Relaxed structures: Fm-3m BaO(100) on Ibam SiS2(010)

2 cells of BaO(100) on 1 of SiS2(010), with [010] along [001]; the film is strained by +1.1% and +0.1% in the plane and −0.2% along its normal. The learned potential PET-MAD placed the film on the substrate, for up to three pairs of terminations. DFT then relaxed up to 6 Å on each side of the interface, with the rest of the substrate held and the rest of the film rigid, and the same atoms of each slab alone.

The interface (14 Ba, 14 O, 16 S and 8 Si atoms), relaxed in r2SCAN+rVV10:
52
Lattice="5.5245 0 0 0 5.5796 0 0 0 50.4" pbc="T T F"
S 2.76 1.646 6.834
S 5.522 3.941 6.838
Si 1.379 2.792 7.987
Si 4.141 2.793 7.988
S 5.522 1.631 9.124
S 2.759 3.947 9.129
S 2.762 1.167 11.698
S 0 4.412 11.698
Si 1.381 0 12.826
Si 4.143 0 12.826
S 0 1.167 13.954
S 2.762 4.412 13.954
S 2.762 1.623 16.445
S 0 3.957 16.445
Si 1.381 2.79 17.573
Si 4.143 2.79 17.573
S 0 1.623 18.701
S 2.762 3.957 18.701
S 2.756 1.164 21.219
S 5.518 4.415 21.218
Si 1.375 -0.001 22.352
Si 4.137 5.579 22.352
S 5.518 1.174 23.476
S 2.756 4.403 23.477
Ba 0.025 1.484 27.044
Ba 2.788 4.277 27.045
O 2.793 1.508 27.173
O 0.03 4.283 27.174
O 0.026 1.486 29.698
O 2.788 4.283 29.701
Ba 2.788 1.49 29.764
Ba 0.026 4.279 29.764
Ba 0.027 1.492 32.525
O 2.789 1.492 32.525
O 0.027 4.282 32.525
Ba 2.789 4.282 32.525
O 0.027 1.492 35.279
Ba 2.789 1.492 35.279
Ba 0.027 4.282 35.279
O 2.789 4.282 35.279
Ba 0.027 1.492 38.032
O 2.789 1.492 38.032
O 0.027 4.282 38.032
Ba 2.789 4.282 38.032
Ba 2.792 1.495 40.8
Ba 0.029 4.285 40.8
O 0.017 1.489 40.857
O 2.779 4.279 40.857
O 2.785 1.475 43.383
O 0.023 4.265 43.383
Ba 0.026 1.489 43.515
Ba 2.788 4.279 43.515

The strained slab of Fm-3m BaO(100) alone (14 Ba and 14 O atoms), relaxed in r2SCAN+rVV10:
28
Lattice="5.5245 0 0 0 5.5796 0 0 0 30.24" pbc="T T F"
Ba 0.029 1.484 6.893
Ba 2.787 4.271 6.893
O 2.79 1.508 7.023
O 0.031 4.292 7.024
O 0.027 1.497 9.529
O 2.789 4.289 9.528
Ba 2.789 1.498 9.605
Ba 0.025 4.288 9.605
Ba 0.03 1.509 12.373
O 2.793 1.509 12.373
O 0.03 4.299 12.373
Ba 2.793 4.299 12.373
O 0.03 1.509 15.126
Ba 2.793 1.509 15.126
Ba 0.03 4.299 15.126
O 2.793 4.299 15.126
Ba 0.03 1.509 17.88
O 2.793 1.509 17.88
O 0.03 4.299 17.88
Ba 2.793 4.299 17.88
Ba 2.795 1.513 20.647
Ba 0.033 4.302 20.647
O 0.02 1.506 20.705
O 2.782 4.296 20.705
O 2.789 1.492 23.231
O 0.026 4.282 23.231
Ba 0.029 1.507 23.362
Ba 2.791 4.296 23.362
